Relaxed structures from a DFT study of the etch step (*N)SiF3 + FNO(g) → *N(NO) + SiF4(g) (FNO breaking the last Si-N back bond; once the site has reacted with 2 HF) on amorphous Si3N4 with 4.3 F and 4.3 NH per nm²

They can include metastable forms, forms that only their symmetry keeps from distorting, and reference structures, such as a clean host or a free molecule. Many lattices were held, and may come from another functional. Learned potentials proposed many of the starting structures, and made any amorphous part.

A slab (4 F, 20 H, 42 N, 1 O and 30 Si atoms), relaxed in r2SCAN+rVV10 with the first 39 atoms held:
97
Lattice="10.7284 0 0 0.5929 10.8538 0 0 0 25" pbc="T T F"
H 2.188 4.547 6
H 5.754 2.33 6.18
H 10.494 4.261 6.169
H 3.997 7.335 6.398
H 6.981 8.052 6.418
H 3.483 2.948 6.589
H 6.258 10.457 6.727
H 5.228 4.859 6.786
Si 1.007 4.577 6.898
H 1.956 8.568 7.009
H 10.335 1.802 7.179
N 3.734 6.919 7.282
Si 5.192 1.868 7.478
N 3.711 2.662 7.536
N 8.811 6.255 7.483
H 2.967 10.382 7.474
N 5.474 0.144 7.553
H 8.732 0.884 7.606
H 11.187 8.916 7.608
N 0.959 6.191 7.706
Si 7.428 7.49 7.714
N 8.138 0.096 7.828
Si 4.791 5.75 7.882
Si 2.231 7.385 7.867
N 10.335 8.554 8.019
N 1.193 3.546 8.275
Si 10.277 6.88 8.401
N 3.258 10.443 8.433
Si 10.619 2.415 8.501
N 6.178 6.616 8.522
Si 6.697 0.455 8.707
N 6.376 2.136 8.839
Si 2.889 3.427 8.774
Si 9.291 9.658 8.783
Si 8.696 4.95 8.914
N 7.897 8.588 8.904
N 9.094 3.269 8.985
N 3.942 4.813 9.137
N 2.371 7.853 9.543
N 0.53 1.144 9.605
Si 3.49 9.26 9.639
Si 2.249 0.79 9.654
Si 7.466 3.052 9.802
N 9.791 5.967 9.782
N 7.269 4.747 9.857
N 3.058 2.273 10.014
N 4.992 8.635 10.011
Si 6.66 8.909 10.05
Si 6.442 6.198 10.201
N 9.677 10.418 10.323
N 7.121 10.532 10.353
Si 3.944 5.079 10.826
Si 10.494 0.279 10.943
N 3.422 10.552 10.861
N 7.12 7.551 11.045
Si 1.971 7.059 11.094
N 5.035 6.274 11.23
N 2.307 5.338 11.278
N 7.691 2.544 11.423
Si 10.028 5.791 11.442
Si 8.443 10.31 11.537
Si 3.674 2.457 11.62
N 4.715 3.777 11.579
Si 4.701 7.909 11.603
N 11.104 7.107 11.688
N 10.485 4.138 11.787
N 0.982 9.802 11.83
N 3.052 7.964 12.135
N 4.764 1.261 12.192
N 10.122 1.39 12.196
Si 9.305 2.869 12.199
Si 4.525 10.635 12.215
Si 1.408 4.246 12.326
N 8.97 8.864 12.44
Si 6.451 1.766 12.478
H 5.048 4.072 12.494
N 8.739 6.033 12.545
Si 7.931 7.509 12.517
Si 10.655 8.574 12.496
N 5.429 9.194 12.512
N 2.284 2.796 12.578
N 7.309 0.363 12.871
Si 2.171 9.255 12.961
H 10.534 1.132 13.087
H 8.725 5.445 13.368
H 5.613 9.066 13.503
N 3.313 10.484 13.518
H 2.358 2.545 13.563
F 6.289 2.744 13.728
F 8.923 3.192 13.718
H 7.626 0.109 13.795
F 1.33 4.934 13.775
F 7.028 7.512 13.839
N 0.906 8.607 13.937
N 2.436 0.608 14.415
H 1.018 7.81 14.549
O 1.373 0.504 14.997

A slab (4 F, 20 H, 42 N, 1 O and 30 Si atoms), relaxed in r2SCAN+rVV10 with the first 39 atoms held:
97
Lattice="10.7284 0 0 0.5929 10.8538 0 0 0 25" pbc="T T F"
H 2.188 4.547 6
H 5.754 2.33 6.18
H 10.494 4.26 6.169
H 3.997 7.335 6.398
H 6.981 8.052 6.418
H 3.483 2.948 6.589
H 6.258 10.457 6.727
H 5.228 4.858 6.786
Si 1.007 4.578 6.898
H 1.956 8.568 7.009
H 10.335 1.802 7.178
N 3.734 6.919 7.282
Si 5.192 1.868 7.478
N 3.711 2.662 7.536
N 8.811 6.255 7.483
H 2.967 10.382 7.474
N 5.474 0.144 7.553
H 8.732 0.884 7.606
H 11.187 8.916 7.608
N 0.959 6.191 7.706
Si 7.428 7.49 7.714
N 8.138 0.096 7.828
Si 4.791 5.75 7.882
Si 2.231 7.385 7.867
N 10.335 8.554 8.019
N 1.193 3.546 8.276
Si 10.277 6.88 8.401
N 3.258 10.443 8.433
Si 10.619 2.415 8.501
N 6.178 6.616 8.522
Si 6.696 0.455 8.708
N 6.376 2.136 8.84
Si 2.89 3.427 8.774
Si 9.291 9.658 8.783
Si 8.696 4.95 8.914
N 7.897 8.588 8.904
N 9.094 3.269 8.985
N 3.942 4.813 9.137
N 2.371 7.853 9.543
N 0.531 1.145 9.603
Si 3.489 9.26 9.639
Si 2.25 0.792 9.653
Si 7.466 3.051 9.803
N 9.79 5.968 9.783
N 7.269 4.747 9.857
N 3.06 2.274 10.016
N 4.992 8.637 10.013
Si 6.66 8.909 10.05
Si 6.441 6.198 10.2
N 9.681 10.419 10.322
N 7.124 10.531 10.351
Si 3.942 5.08 10.826
Si 10.501 0.28 10.942
N 3.419 10.552 10.86
N 7.119 7.551 11.045
Si 1.97 7.06 11.095
N 5.034 6.276 11.229
N 2.306 5.338 11.28
N 7.692 2.54 11.423
Si 10.028 5.792 11.442
Si 8.446 10.316 11.533
Si 3.675 2.458 11.624
N 4.716 3.779 11.579
Si 4.701 7.911 11.604
N 11.103 7.109 11.691
N 10.484 4.139 11.784
N 0.982 9.802 11.831
N 3.051 7.965 12.137
N 4.767 1.261 12.193
N 10.147 1.4 12.19
Si 9.309 2.868 12.198
Si 4.523 10.637 12.212
Si 1.407 4.246 12.329
N 8.966 8.867 12.439
Si 6.455 1.77 12.483
H 5.047 4.075 12.494
N 8.739 6.035 12.545
Si 7.93 7.51 12.516
Si 10.653 8.577 12.497
N 5.431 9.197 12.513
N 2.289 2.8 12.584
N 7.34 0.384 12.871
Si 2.171 9.257 12.966
H 10.435 1.08 13.108
H 8.724 5.446 13.369
H 5.597 9.066 13.506
N 3.315 10.484 13.517
H 2.344 2.525 13.564
F 6.283 2.751 13.727
F 8.927 3.182 13.719
H 7.519 0.024 13.796
F 1.319 4.939 13.775
F 7.028 7.516 13.839
N 0.9 8.62 13.94
N 2.491 0.583 14.459
H 1.005 7.833 14.567
O 1.484 0.444 15.124

A slab (4 F, 20 H, 42 N, 1 O and 30 Si atoms), relaxed in r2SCAN+rVV10 with the first 39 atoms held:
97
Lattice="10.7284 0 0 0.5929 10.8538 0 0 0 25" pbc="T T F"
H 2.188 4.547 6
H 5.754 2.33 6.18
H 10.494 4.261 6.169
H 3.997 7.335 6.398
H 6.981 8.052 6.418
H 3.483 2.948 6.589
H 6.258 10.457 6.727
H 5.228 4.859 6.786
Si 1.007 4.577 6.898
H 1.956 8.568 7.009
H 10.335 1.802 7.179
N 3.734 6.919 7.282
Si 5.192 1.868 7.478
N 3.711 2.662 7.536
N 8.811 6.255 7.483
H 2.967 10.382 7.474
N 5.474 0.144 7.553
H 8.732 0.884 7.606
H 11.187 8.916 7.608
N 0.959 6.191 7.706
Si 7.428 7.49 7.714
N 8.138 0.096 7.828
Si 4.791 5.75 7.882
Si 2.231 7.385 7.867
N 10.335 8.554 8.019
N 1.193 3.546 8.275
Si 10.277 6.88 8.401
N 3.258 10.443 8.433
Si 10.619 2.415 8.501
N 6.178 6.616 8.522
Si 6.697 0.455 8.707
N 6.376 2.136 8.839
Si 2.889 3.427 8.774
Si 9.291 9.658 8.783
Si 8.696 4.95 8.914
N 7.897 8.588 8.904
N 9.094 3.269 8.985
N 3.942 4.813 9.137
N 2.371 7.853 9.543
Si 2.263 0.794 9.65
N 0.54 1.161 9.61
Si 3.483 9.261 9.644
Si 7.467 3.048 9.802
N 9.792 5.97 9.785
N 7.268 4.744 9.857
N 3.091 2.258 9.996
N 4.988 8.641 10.014
Si 6.656 8.904 10.045
Si 6.437 6.194 10.2
N 9.669 10.448 10.317
N 7.115 10.527 10.342
Si 3.928 5.089 10.827
Si 10.499 0.297 10.928
N 3.413 10.556 10.874
N 7.119 7.546 11.038
Si 1.963 7.066 11.098
N 5.029 6.278 11.225
N 2.295 5.347 11.279
N 7.693 2.542 11.424
Si 10.025 5.797 11.447
Si 8.433 10.331 11.521
Si 3.661 2.45 11.626
N 4.656 3.797 11.626
Si 4.699 7.913 11.605
N 11.098 7.118 11.705
N 10.48 4.144 11.792
N 0.973 9.8 11.78
N 3.045 7.974 12.13
N 4.784 1.264 12.155
N 10.202 1.424 12.199
Si 9.313 2.879 12.197
Si 4.551 10.639 12.209
Si 1.407 4.261 12.342
N 8.954 8.879 12.426
Si 6.454 1.786 12.487
H 4.973 4.087 12.547
N 8.733 6.04 12.545
Si 7.925 7.515 12.511
Si 10.645 8.596 12.487
N 5.457 9.193 12.509
N 2.272 2.806 12.581
N 7.386 0.423 12.877
Si 2.169 9.295 12.918
H 1.722 2.059 12.994
H 10.056 0.933 13.078
H 8.727 5.462 13.377
H 5.629 9.073 13.504
N 3.315 10.471 13.504
F 6.265 2.774 13.72
F 8.92 3.168 13.718
H 7.898 10.765 13.745
F 1.3 4.997 13.763
F 7.035 7.521 13.841
N 0.899 8.707 13.927
H 1.002 7.962 14.604
N 3.653 10.467 14.83
O 4.189 0.021 15.035
